Relaxed structures from a DFT study of a single Cu adatom on Cu(111) with a quarter monolayer of Cl

They can include metastable forms and reference structures, such as a clean host or a free molecule. Learned potentials proposed many of the starting structures, and made any amorphous part.

A clean slab (Cl4Cu64), relaxed in r2SCAN+rVV10 with the first 32 atoms held:
68
Lattice="10.0709 0 0 5.0354 8.7217 0 0 0 23.2" pbc="T T F"
Cu 1.259 0.727 2
Cu 3.777 0.727 2
Cu 6.294 0.727 2
Cu 8.812 0.727 2
Cu 2.518 2.907 2
Cu 5.035 2.907 2
Cu 7.553 2.907 2
Cu 10.071 2.907 2
Cu 3.777 5.088 2
Cu 6.294 5.088 2
Cu 8.812 5.088 2
Cu 11.33 5.088 2
Cu 5.035 7.268 2
Cu 7.553 7.268 2
Cu 10.071 7.268 2
Cu 12.589 7.268 2
Cu 2.518 1.454 4.056
Cu 5.035 1.454 4.056
Cu 7.553 1.454 4.056
Cu 10.071 1.454 4.056
Cu 3.777 3.634 4.056
Cu 6.294 3.634 4.056
Cu 8.812 3.634 4.056
Cu 11.33 3.634 4.056
Cu 5.035 5.814 4.056
Cu 7.553 5.814 4.056
Cu 10.071 5.814 4.056
Cu 12.589 5.814 4.056
Cu 6.294 7.995 4.056
Cu 8.812 7.995 4.056
Cu 11.33 7.995 4.056
Cu 13.848 7.995 4.056
Cu 2.518 0.008 6.078
Cu 7.553 0.008 6.078
Cu 1.266 2.176 6.078
Cu 3.77 2.176 6.078
Cu 6.301 2.176 6.078
Cu 8.805 2.176 6.078
Cu 5.035 4.369 6.078
Cu 10.071 4.369 6.078
Cu 3.783 6.537 6.078
Cu 6.288 6.537 6.078
Cu 8.819 6.537 6.078
Cu 11.323 6.537 6.078
Cu 0 0 6.155
Cu 5.035 0 6.155
Cu 2.518 4.361 6.155
Cu 7.553 4.361 6.155
Cu 5.035 2.907 8.035
Cu 10.071 2.907 8.035
Cu 7.553 7.268 8.035
Cu 12.589 7.268 8.035
Cu 1.244 0.718 8.154
Cu 3.792 0.718 8.154
Cu 6.279 0.718 8.154
Cu 8.827 0.718 8.154
Cu 2.518 2.925 8.154
Cu 7.553 2.925 8.154
Cu 3.761 5.079 8.154
Cu 6.31 5.079 8.154
Cu 8.797 5.079 8.154
Cu 11.345 5.079 8.154
Cu 5.035 7.286 8.154
Cu 10.071 7.286 8.154
Cl 2.518 1.454 10.005
Cl 7.553 1.454 10.005
Cl 5.035 5.814 10.005
Cl 10.071 5.814 10.005

A clean slab (Cl4Cu64), relaxed in PBEsol with the first 32 atoms held:
68
Lattice="10.08 0 0 5.04 8.7295 0 0 0 23.2209" pbc="T T F"
Cu 1.26 0.727 2.002
Cu 3.78 0.727 2.002
Cu 6.3 0.727 2.002
Cu 8.82 0.727 2.002
Cu 2.52 2.91 2.002
Cu 5.04 2.91 2.002
Cu 7.56 2.91 2.002
Cu 10.08 2.91 2.002
Cu 3.78 5.092 2.002
Cu 6.3 5.092 2.002
Cu 8.82 5.092 2.002
Cu 11.34 5.092 2.002
Cu 5.04 7.274 2.002
Cu 7.56 7.274 2.002
Cu 10.08 7.274 2.002
Cu 12.6 7.274 2.002
Cu 2.52 1.455 4.059
Cu 5.04 1.455 4.059
Cu 7.56 1.455 4.059
Cu 10.08 1.455 4.059
Cu 3.78 3.637 4.059
Cu 6.3 3.637 4.059
Cu 8.82 3.637 4.059
Cu 11.34 3.637 4.059
Cu 5.04 5.82 4.059
Cu 7.56 5.82 4.059
Cu 10.08 5.82 4.059
Cu 12.6 5.82 4.059
Cu 6.3 8.002 4.059
Cu 8.82 8.002 4.059
Cu 11.34 8.002 4.059
Cu 13.86 8.002 4.059
Cu 2.52 0.008 6.083
Cu 7.56 0.008 6.083
Cu 1.267 2.178 6.083
Cu 3.773 2.178 6.083
Cu 6.307 2.178 6.083
Cu 8.813 2.178 6.083
Cu 5.04 4.372 6.083
Cu 10.08 4.372 6.083
Cu 3.787 6.543 6.083
Cu 6.293 6.543 6.083
Cu 8.827 6.543 6.083
Cu 11.333 6.543 6.083
Cu 0 0 6.161
Cu 5.04 0 6.161
Cu 2.52 4.365 6.161
Cu 7.56 4.365 6.161
Cu 5.04 2.91 8.042
Cu 10.08 2.91 8.042
Cu 7.56 7.274 8.042
Cu 12.6 7.274 8.042
Cu 1.245 0.719 8.162
Cu 3.795 0.719 8.162
Cu 6.285 0.719 8.162
Cu 8.835 0.719 8.162
Cu 2.52 2.927 8.162
Cu 7.56 2.927 8.162
Cu 3.765 5.084 8.162
Cu 6.315 5.084 8.162
Cu 8.805 5.084 8.162
Cu 11.355 5.084 8.162
Cu 5.04 7.292 8.162
Cu 10.08 7.292 8.162
Cl 2.52 1.455 9.985
Cl 7.56 1.455 9.985
Cl 5.04 5.82 9.985
Cl 10.08 5.82 9.985

A clean slab (Cl4Cu64), relaxed in RPBE with the first 32 atoms held:
68
Lattice="10.3891 0 0 5.1946 8.9972 0 0 0 23.9331" pbc="T T F"
Cu 1.299 0.75 2.063
Cu 3.896 0.75 2.063
Cu 6.493 0.75 2.063
Cu 9.091 0.75 2.063
Cu 2.597 2.999 2.063
Cu 5.195 2.999 2.063
Cu 7.792 2.999 2.063
Cu 10.389 2.999 2.063
Cu 3.896 5.248 2.063
Cu 6.493 5.248 2.063
Cu 9.091 5.248 2.063
Cu 11.688 5.248 2.063
Cu 5.195 7.498 2.063
Cu 7.792 7.498 2.063
Cu 10.389 7.498 2.063
Cu 12.986 7.498 2.063
Cu 2.597 1.5 4.184
Cu 5.195 1.5 4.184
Cu 7.792 1.5 4.184
Cu 10.389 1.5 4.184
Cu 3.896 3.749 4.184
Cu 6.493 3.749 4.184
Cu 9.091 3.749 4.184
Cu 11.688 3.749 4.184
Cu 5.195 5.998 4.184
Cu 7.792 5.998 4.184
Cu 10.389 5.998 4.184
Cu 12.986 5.998 4.184
Cu 6.493 8.247 4.184
Cu 9.091 8.247 4.184
Cu 11.688 8.247 4.184
Cu 14.285 8.247 4.184
Cu 2.597 0.011 6.265
Cu 7.792 0.011 6.265
Cu 1.308 2.244 6.265
Cu 3.887 2.244 6.265
Cu 6.503 2.244 6.265
Cu 9.081 2.244 6.265
Cu 5.195 4.509 6.265
Cu 10.389 4.509 6.265
Cu 3.905 6.742 6.265
Cu 6.484 6.742 6.265
Cu 9.1 6.742 6.265
Cu 11.678 6.742 6.265
Cu 0 0 6.353
Cu 5.195 0 6.353
Cu 2.597 4.499 6.353
Cu 7.792 4.499 6.353
Cu 5.195 2.999 8.27
Cu 10.389 2.999 8.27
Cu 7.792 7.498 8.27
Cu 12.986 7.498 8.27
Cu 1.284 0.741 8.409
Cu 3.911 0.741 8.409
Cu 6.478 0.741 8.409
Cu 9.106 0.741 8.409
Cu 2.597 3.017 8.409
Cu 7.792 3.017 8.409
Cu 3.881 5.24 8.409
Cu 6.508 5.24 8.409
Cu 9.075 5.24 8.409
Cu 11.703 5.24 8.409
Cu 5.195 7.515 8.409
Cu 10.389 7.515 8.409
Cl 2.597 1.5 10.305
Cl 7.792 1.5 10.305
Cl 5.195 5.998 10.305
Cl 10.389 5.998 10.305
